Relaxed surfaces of YInHg (P-62m)

Miller indices refer to the conventional cell with roughly a = 7.5 Å, c = 4.5 Å. A slab's termination, or an adsorbate's site, needn't be the most stable one. Unless it was free, the lattice is the bulk crystal's, which may come from another functional.

A (11-21) slab (12 Hg, 12 In and 12 Y atoms), relaxed in r2SCAN with the first 18 atoms held:
36
Lattice="8.7865 0 0 -0.9738 8.7324 0 0 0 25.4083" pbc="T T F"
Hg 2.28 2.548 10.538
In 0.307 0.343 10.573
Y 5.905 6.6 11.038
In 5.086 3.169 11.242
In 2.586 5.406 11.242
Y 8.375 3.602 11.732
Y 2.651 8.723 11.732
Hg 6.673 0.911 11.982
Hg 0.166 6.733 11.982
Hg 4.559 5.096 13.426
In 2.586 2.891 13.461
Y 0.372 0.415 13.926
In 7.366 5.717 14.131
In 4.866 7.954 14.131
Y 5.905 2.539 14.62
Y 1.869 6.15 14.62
Hg 3.419 0.548 14.87
Hg 0.166 3.459 14.87
Hg 0.148 0.165 7.609
In 6.036 6.747 7.735
In 2.969 0.825 8.05
In 0.491 3.042 8.05
Y 3.68 4.113 8.346
Y 6.17 1.086 8.858
Y 0.395 6.253 8.858
Hg 6.765 4.214 8.988
Hg 3.438 7.191 8.988
Hg 6.806 7.607 16.394
In 4.812 5.379 16.585
Y 2.51 2.806 16.879
In 8.231 1.679 17.263
Y 7.971 4.867 17.318
In 0.757 8.366 17.263
Y 3.954 8.461 17.318
Hg 5.451 2.677 17.711
Hg 2.056 5.714 17.711

A (11-21) slab (12 Hg, 12 In and 12 Y atoms), relaxed in r2SCAN with the first 12 atoms held:
36
Lattice="8.7865 0 0 -0.9738 8.7324 0 0 0 26.8524" pbc="T T F"
In 0.307 0.343 12.017
Hg 2.28 2.548 11.982
Y 5.905 6.6 12.482
In 5.086 3.169 12.687
In 2.586 5.406 12.687
Y 8.375 3.602 13.176
Y 2.651 8.723 13.176
Hg 6.673 0.911 13.426
Hg 0.166 6.733 13.426
In 2.586 2.891 14.905
Hg 4.559 5.096 14.87
Y 0.372 0.415 15.37
Hg 5.899 2.841 7.863
Hg 0.025 0.176 9.03
In 5.967 6.708 9.129
In 2.868 0.739 9.531
In 0.493 3.037 9.463
Y 3.676 4.076 9.733
Y 6.111 1.026 10.334
Y 0.39 6.284 10.281
Hg 3.419 7.132 10.426
Hg 6.83 4.291 10.564
In 7.349 5.747 15.595
In 4.932 7.934 15.61
Y 1.862 6.166 16.028
Y 5.886 2.554 16.143
Hg 3.408 0.557 16.347
Hg 0.119 3.384 16.299
Hg 6.869 7.553 17.908
In 4.835 5.268 17.971
Y 2.446 2.851 18.232
In 8.078 1.616 18.729
Y 7.97 4.801 18.736
Y 4.025 8.43 18.69
In 0.809 8.432 18.756
Hg 2.05 5.746 19.104

A (20-21) slab (24 Hg, 24 In and 24 Y atoms), relaxed in r2SCAN with the first 34 atoms held:
72
Lattice="11.7172 0 0 -4.8793 14.3137 0 0 0 25.87" pbc="T T F"
Y 8.269 5.161 11.157
Hg 5.128 5.742 11.173
Y 5.829 12.318 11.157
Hg 2.689 12.899 11.173
In 0.46 1.18 11.646
Hg 3.419 1.165 11.614
In 5.753 2.984 11.581
Y 2.41 4.125 11.614
In -1.98 8.337 11.646
Hg 0.979 8.322 11.614
In 3.314 10.141 11.581
Y -0.03 11.282 11.614
Y 8.856 1.367 12.071
Hg -0.73 3.745 12.054
Y 6.416 8.524 12.071
Hg -3.17 10.902 12.054
In 3.314 7.072 12.935
In 0.874 14.229 12.935
Y -0.03 6.327 13.799
Hg 8.547 6.908 13.816
Y -2.469 13.484 13.799
Hg 6.108 14.065 13.816
In 9.172 4.15 14.224
In 6.732 11.306 14.224
In 3.879 2.345 14.288
Hg 6.838 2.331 14.256
Y 5.829 5.29 14.256
In 1.439 9.502 14.288
Hg 4.398 9.488 14.256
Y 3.389 12.447 14.256
Y 0.557 2.533 14.713
Hg 2.689 4.911 14.697
Y -1.882 9.689 14.713
Hg 0.249 12.068 14.697
In 8.062 4.851 7.709
In 2.462 1.716 8.646
Y 4.984 4.01 8.593
Hg 2.028 4.668 8.604
In 0.092 8.85 8.602
Y 2.561 11.201 8.646
Hg -0.459 11.743 8.653
In 3.847 14.208 8.71
In 6.337 7.093 8.803
Hg -2.336 7.191 8.814
Hg 11.611 0.165 8.871
Y 10.663 3.055 9.052
Y -3.375 10.043 9.152
Hg 5.269 9.802 9.295
Hg 7.64 2.498 9.376
Y 5.475 0.23 9.47
Y 3.058 7.448 9.467
In -2.663 13.098 10.076
In -0.093 5.948 10.207
In 9.139 1.105 15.67
In 6.805 8.334 15.79
Y 5.769 0.32 16.408
Y 3.301 7.536 16.396
Hg 2.679 0.814 16.489
Hg 0.093 8.033 16.573
Y 9.22 6.351 16.716
Y 6.803 13.711 16.815
Hg 7.811 10.838 16.999
Hg 10.145 3.471 17.06
In 0.912 5.25 17.071
Hg 5.821 5.958 17.233
In 4.826 10.475 17.245
Y 1.375 10.786 17.22
In -1.47 12.396 17.162
Hg 3.433 13.059 17.248
In 7.211 3.313 17.251
Y 3.867 3.642 17.282
In 0.912 2.423 18.149

A (21-31) slab (15 Hg, 15 In and 15 Y atoms), relaxed in r2SCAN with the first 18 atoms held:
45
Lattice="8.7865 0 0 1.3059 11.6442 0 0 0 25.3801" pbc="T T F"
Hg 6.673 4.412 10.698
In 2.806 0.777 10.865
In 8.119 9.517 10.918
Y 6.096 1.317 11.233
Y 5.905 7.234 11.982
Y 2.651 9.463 12.128
Hg 5.699 10.417 12.142
Hg 2.28 3.185 12.503
In 2.586 6.128 12.476
Hg 8.953 7.597 12.864
In 5.086 3.961 13.031
In 0.307 1.057 13.084
Y 8.375 4.502 13.398
Y 8.184 10.418 14.148
Y 3.625 1.003 14.294
Hg 6.673 1.957 14.308
In 4.866 9.313 14.642
Hg 4.559 6.369 14.669
Hg 1.179 4.049 7.629
Y 1.305 0.879 7.941
In 8.135 11.396 7.877
Y 6.888 3.028 8.002
Hg 7.814 8.489 8.157
Hg 4.359 1.328 8.408
In 1.883 9.269 8.396
In 5.937 6.276 8.52
Y 5.115 9.766 9.068
Y 3.661 4.031 9.794
Hg 3.453 7.215 9.824
Y 9.146 6.338 9.954
In 0.326 2.899 10.373
Hg 10.022 11.563 10.408
Hg 2.391 10.757 14.989
In 7.365 7.184 15.328
In 2.578 4.268 15.441
Y 1.816 7.721 15.571
Y 0.309 1.834 16.395
Y 5.781 4.094 16.373
Hg 8.709 4.851 16.465
In 6.039 0.865 17.043
Hg 6.917 9.55 17.026
Hg 3.302 1.951 17.2
In 4.75 7.536 17.37
Y 4.04 10.64 17.523
In 9.617 10.491 17.569

A (10-11) slab (18 Hg, 18 In and 18 Y atoms), relaxed in r2SCAN:
54
Lattice="7.5612 0 0 0 15.8631 0 0 0 26.3848" pbc="T T F"
Hg 7.52 0.025 7.292
Y 4.602 0.413 8.025
In 6.733 2.962 8.338
Hg 3.811 3.466 8.478
Hg 7.554 11.309 8.568
In 2.983 10.956 8.724
In 1.848 1.352 9.242
Y 5.336 5.926 9.202
Y 1.512 13.879 9.186
In 5.532 9.262 9.348
Y 1.487 4.831 9.793
In 2.761 7.925 9.886
Y 5.286 12.72 10.01
In 6.674 15.801 10.386
Hg 7.543 7.58 10.71
Hg 3.75 15.368 10.754
Hg 0.019 2.531 11.299
Y 4.441 2.507 11.385
Y 0.664 10.468 11.498
Hg 3.777 10.287 11.555
Hg 3.751 5.665 11.798
Hg 0.002 13.529 11.961
In 6.584 5.158 12.115
In 2.828 13.035 12.232
Y 1.544 0.301 12.869
Y 5.416 8.174 13.021
In 1.931 3.814 13.122
In 5.711 11.693 13.263
Y 1.635 7.333 13.364
Y 5.325 15.206 13.516
In 6.609 2.472 14.153
In 2.803 10.35 14.27
Hg 3.783 1.978 14.424
Hg 7.531 9.843 14.587
Hg 7.558 5.221 14.83
Y 4.444 5.04 14.887
Y 0.66 13.001 15
Hg 3.799 12.977 15.086
Hg 7.531 0.14 15.631
Hg 3.762 7.928 15.675
In 2.893 15.57 15.998
Y 1.505 2.788 16.374
In 6.542 7.583 16.498
Y 5.267 10.677 16.592
In 1.751 6.246 17.037
In 5.629 14.156 17.142
Y 5.292 1.629 17.199
Y 1.555 9.581 17.183
In 6.764 4.552 17.661
Hg 3.774 4.199 17.817
Hg 0.03 12.042 17.907
In 2.952 12.545 18.047
Y 0.821 15.095 18.36
Hg 3.739 15.482 19.093
